Relaxed structures from a DFT study of an O vacancy holding one H in amorphous In-Ga-Zn oxide (In:Ga:Zn = 3:2:1)

They can include metastable forms and reference structures, such as a clean host or a free molecule. Learned potentials proposed many of the starting structures, and made any amorphous part.

A periodic cell (Ga24HIn36O101Zn12, charge +1), relaxed in r2SCAN:
174
Lattice="13.0886 0 0 0 13.0886 0 0 0 13.0886" pbc="T T T"
O 8.284 9.909 0.047
O 2.784 0.65 0.051
O 3.009 10.79 0.115
O 3.767 5.367 0.316
Ga 7.564 8.242 0.367
O 10.618 0.359 0.479
In 12.578 7.3 0.55
O 3.206 8.121 0.575
O 10.719 8.281 0.783
O 0.066 1.196 0.909
O 11.619 5.352 1.11
O 5.44 10.283 1.084
In 7.137 11.484 1.135
O 7.943 4.732 1.177
O 0.431 9.167 1.209
O 5.631 0.065 1.425
Ga 1.798 1.488 1.381
Zn 4.64 6.833 1.357
In 3.696 12.231 1.425
Ga 8.342 2.865 1.46
O 10.148 3.095 1.471
In 4.197 3.778 1.586
O 2.131 3.261 1.73
Zn 11.527 1.829 1.817
In 0.647 4.696 1.77
O 10.839 10.771 1.868
O 7.773 7.643 2.125
Zn 2.082 8.363 2.159
Zn 10.219 12.532 2.284
O 0.779 6.675 2.443
O 5.457 5.358 2.483
Ga 7.249 5.882 2.501
O 8.345 12.178 2.629
O 2.699 0.544 2.665
In 9.857 8.207 2.714
Zn 4.907 9.533 2.832
In 12.614 10.156 2.83
In 10.558 4.543 2.875
Zn 6.016 1.241 2.95
O 12.454 3.611 3.046
O 7.603 2.39 3.073
O 4.049 7.816 3.107
O 3.7 11.065 3.208
O 11.357 0.628 3.332
O 4.668 2.677 3.286
O 10.057 6.341 3.585
O 0.543 11.745 3.729
O 1.252 9.083 3.781
O 6.333 10.569 3.813
O 11.312 9.032 4.011
Ga 12.926 0.268 4.149
O 7.415 5.342 4.247
O 0.988 1.742 4.428
Ga 7.741 12.202 4.376
O 6.028 0.004 4.491
In 3.095 1.441 4.512
In 5.749 4.073 4.487
In 0.785 7.063 4.492
Ga 0.199 3.403 4.652
O 9.772 3.643 4.661
In 2.172 10.726 4.745
Ga 4.819 11.666 4.679
O 1.303 4.876 4.759
Ga 4.044 7.094 4.829
O 8.755 8.364 4.77
Ga 8.433 2.333 4.902
O 8.838 0.491 5.005
In 6.951 9.268 5.249
O 4.137 5.198 5.293
In 8.858 6.296 5.374
O 3.199 12.586 5.429
O 5.689 7.541 5.494
H 4.342 2.023 5.641
O 6.772 2.718 5.731
O 2.494 7.498 5.702
In 10.241 9.629 5.676
O 4.26 10.164 5.659
O 8.366 10.94 5.7
O 12.45 0.222 5.966
Ga 2.567 4.577 6.104
O 12.346 3.311 6.228
O 12.871 7.408 6.229
In 10.364 0.255 6.447
Zn 5.768 1.144 6.49
Ga 10.562 3.738 6.463
O 1.043 10.463 6.538
O 10.397 5.567 6.568
O 11.111 11.22 6.621
O 9.48 2.275 6.742
O 2.208 2.831 6.748
Ga 12.887 11.724 7.092
O 6.025 12.305 7.085
O 7.839 6.794 7.209
In 0.274 1.752 7.277
Ga 11.528 6.824 7.337
Ga 6.109 7.396 7.262
In 1.297 8.522 7.26
O 10.402 8.338 7.429
O 6.633 9.291 7.401
Zn 5.012 10.502 7.389
Zn 3.031 12.656 7.386
O 2.2 5.431 7.669
In 7.835 11.445 7.784
O 1.156 12.932 7.84
O 4.173 1.087 7.935
O 9.213 12.972 8.188
O 11.628 1.1 8.36
O 6.744 1.647 8.632
Zn 0.597 4.813 8.59
In 8.864 2.011 8.744
In 8.488 8.182 8.652
O 2.789 8.486 8.725
O 3.879 11.313 8.723
O 12.171 5.924 8.776
O 5.326 6.882 8.763
O 12.927 8.594 8.815
In 2.886 2.532 8.854
O 10.5 3.656 8.862
O 9.149 10.189 8.94
Ga 6.243 3.357 8.979
In 3.293 6.443 9.049
In 11.199 9.686 9.044
O 12.283 11.477 8.989
O 0.672 2.954 9.067
O 7.897 4.002 9.125
In 5.388 13.024 9.24
O 4.583 3.881 9.324
O 6.811 11.606 9.627
Ga 9.436 4.864 9.722
O 9.497 6.688 9.782
Ga 3.216 9.95 9.823
In 10.699 12.715 9.757
In 0.898 12.499 9.944
O 2.387 0.818 10.085
In 11.799 2.422 10.053
O 1.487 5.782 10.286
In 12.956 7.17 10.305
O 7.474 8.645 10.474
O 9.807 1.406 10.556
O 1.726 10.718 10.583
In 5.833 7.446 10.866
O 12.479 0.505 10.995
O 4.956 0.921 11.042
O 4.01 6.375 10.985
In 7.993 10.705 11.025
O 10.813 9.006 11.069
O 4.411 9.254 11.065
O 2.796 3.226 11.231
O 6.505 5.327 11.43
O 9.881 11.639 11.389
Zn 1.096 4.137 11.482
Ga 9.979 7.419 11.457
Ga 3.241 1.419 11.582
In 4.608 4.386 11.608
O 9.527 4.521 11.64
O 12.344 3.54 11.709
O 11.555 6.454 11.769
O 0.825 8.09 11.935
Zn 9.156 0.567 12.271
In 2.432 6.696 12.3
O 7.436 12.459 12.387
Ga 11.203 4.721 12.503
Ga 7.987 5.194 12.458
In 1.164 10.116 12.532
O 8.579 6.975 12.552
O 12.585 11.344 12.634
In 6.158 1.085 12.702
Ga 12.277 0.061 12.797
Ga 4.342 9.455 12.91
In 10.689 10.278 12.911
O 7.957 2.029 13.006
O 5.043 2.856 13.02
O 0.881 5.497 12.974
O 5.809 7.855 13.036

A periodic cell (Ga24HIn36O101Zn12, charge +1), relaxed in HSE06:
174
Lattice="13.0886 0 0 0 13.0886 0 0 0 13.0886" pbc="T T T"
O 2.803 0.658 0.031
O 8.274 9.913 0.04
O 3.005 10.78 0.14
O 3.771 5.365 0.3
Ga 7.557 8.254 0.377
O 10.62 0.353 0.466
In 12.586 7.308 0.545
O 3.209 8.115 0.582
O 10.735 8.287 0.806
O 0.072 1.177 0.887
O 11.637 5.374 1.115
O 5.451 10.274 1.097
In 7.133 11.489 1.112
O 7.943 4.731 1.189
O 0.437 9.159 1.215
Ga 1.801 1.496 1.342
O 5.626 0.058 1.398
Ga 8.366 2.869 1.44
O 10.171 3.111 1.448
Zn 4.636 6.829 1.36
In 3.695 12.235 1.419
In 4.212 3.776 1.551
O 2.139 3.266 1.702
Zn 11.52 1.803 1.783
In 0.672 4.712 1.772
O 10.9 10.806 1.826
O 7.776 7.635 2.127
Zn 2.078 8.354 2.173
Zn 10.208 12.518 2.284
O 5.464 5.359 2.468
Ga 7.255 5.872 2.521
O 0.799 6.666 2.479
O 2.693 0.549 2.629
O 8.333 12.114 2.637
In 9.855 8.162 2.714
In 12.615 10.147 2.832
Zn 6.027 1.228 2.936
In 10.588 4.54 2.858
Zn 4.896 9.546 2.852
O 7.642 2.337 3.035
O 12.485 3.653 3.055
O 4.044 7.817 3.127
O 4.701 2.683 3.232
O 3.693 11.083 3.207
O 11.358 0.629 3.316
O 9.984 6.299 3.567
O 0.52 11.74 3.75
O 1.242 9.086 3.798
O 6.308 10.551 3.881
O 11.264 9.056 3.985
Ga 12.912 0.27 4.158
O 7.384 5.329 4.27
O 0.992 1.736 4.412
Ga 7.724 12.175 4.381
In 3.089 1.425 4.461
In 5.717 4.064 4.483
In 0.825 7.055 4.516
O 6.016 13.081 4.482
O 9.77 3.594 4.6
Ga 0.232 3.4 4.65
In 2.159 10.737 4.749
Ga 4.799 11.663 4.691
O 1.327 4.869 4.799
Ga 4.045 7.101 4.849
O 8.759 8.344 4.794
Ga 8.417 2.302 4.856
O 8.823 0.47 5.008
O 4.14 5.199 5.304
In 6.976 9.254 5.276
In 8.824 6.293 5.384
O 3.193 12.611 5.42
O 5.679 7.56 5.521
H 4.24 2.138 5.59
O 6.757 2.689 5.683
O 2.498 7.5 5.733
In 10.244 9.62 5.683
O 4.18 10.191 5.674
O 8.373 10.925 5.708
O 12.434 0.25 5.976
Ga 2.585 4.567 6.138
O 12.346 3.302 6.202
O 12.874 7.414 6.222
Ga 10.562 3.722 6.345
In 10.353 0.247 6.435
Zn 5.798 1.129 6.498
O 10.393 5.545 6.524
O 1.024 10.478 6.535
O 11.113 11.232 6.575
O 9.497 2.281 6.731
O 2.173 2.845 6.815
Ga 12.872 11.741 7.088
O 6.042 12.285 7.08
O 7.83 6.812 7.223
In 0.248 1.771 7.312
Ga 11.524 6.802 7.31
Ga 6.103 7.417 7.285
In 1.272 8.555 7.264
O 10.418 8.325 7.428
O 6.618 9.301 7.4
Zn 5.001 10.508 7.378
Zn 3.027 12.688 7.383
O 2.246 5.417 7.708
In 7.848 11.442 7.788
O 1.144 12.944 7.841
O 4.206 1.097 7.919
O 9.23 12.965 8.177
O 11.624 1.11 8.385
O 6.789 1.619 8.616
Zn 0.616 4.817 8.603
In 8.91 2.021 8.736
In 8.503 8.169 8.667
O 2.766 8.527 8.724
O 3.888 11.331 8.73
O 12.192 5.943 8.753
O 5.304 6.911 8.776
O 12.933 8.612 8.839
In 2.893 2.531 8.855
O 10.492 3.643 8.949
O 9.159 10.165 8.915
Ga 6.259 3.301 9.001
O 12.267 11.477 8.975
O 0.653 2.961 9.098
In 3.272 6.508 9.06
In 11.202 9.679 9.058
O 7.891 3.981 9.158
In 5.405 13.016 9.227
O 4.612 3.825 9.359
O 6.834 11.612 9.624
Ga 9.416 4.845 9.77
O 9.483 6.67 9.798
Ga 3.216 9.98 9.834
In 10.701 12.714 9.753
In 0.898 12.51 9.933
O 2.393 0.828 10.069
In 11.803 2.418 10.086
O 1.478 5.806 10.298
In 12.951 7.172 10.306
O 7.462 8.649 10.461
O 9.809 1.383 10.553
O 1.738 10.755 10.601
In 5.825 7.456 10.874
O 12.486 0.491 10.994
O 4.969 0.905 11.028
O 3.999 6.385 10.98
In 7.998 10.699 11.02
O 10.801 8.995 11.071
O 4.396 9.264 11.077
O 2.796 3.228 11.232
O 9.885 11.611 11.368
Zn 1.097 4.148 11.487
O 6.496 5.356 11.456
Ga 9.978 7.408 11.46
Ga 3.258 1.425 11.562
In 4.604 4.396 11.59
O 12.345 3.543 11.734
O 9.519 4.545 11.685
O 11.56 6.458 11.77
O 0.826 8.098 11.934
Zn 9.152 0.567 12.263
In 2.435 6.707 12.303
O 7.438 12.459 12.382
Ga 11.209 4.729 12.519
Ga 7.974 5.223 12.482
In 1.17 10.114 12.537
O 8.58 6.995 12.564
O 12.59 11.325 12.608
In 6.158 1.085 12.689
Ga 12.277 0.035 12.791
Ga 4.343 9.452 12.925
In 10.698 10.271 12.903
O 7.95 2.019 13.007
O 5.046 2.859 12.985
O 0.89 5.521 12.988
O 5.81 7.867 13.034
